Relaxed crystal structures

Th2HgC (R3m), relaxed in r2SCAN:
{"group": "R3m", "cell": {"a": 3.731, "c": 24.167}, "sites": [["Th", "3a", 0, 0, 0], ["Th", "3a", 0, 0, 0.2133], ["Hg", "3a", 0, 0, 0.4399], ["C", "3a", 0, 0, 0.6094]]}

Ho2CoC (Immm), relaxed in r2SCAN:
{"group": "Immm", "cell": {"a": 3.487, "b": 3.647, "c": 12.548}, "sites": [["Ho", "4i", 0, 0, 0.3669], ["Co", "2a", 0, 0, 0], ["C", "2d", 0.5, 0, 0.5]]}

Ho2CoC (P63/mmc), relaxed in r2SCAN:
{"group": "P6_3/mmc", "cell": {"a": 3.552, "c": 13.687}, "sites": [["Ho", "4f", "1/3", "2/3", 0.5984], ["Co", "2c", "1/3", "2/3", 0.25], ["C", "2a", 0, 0, 0]]}
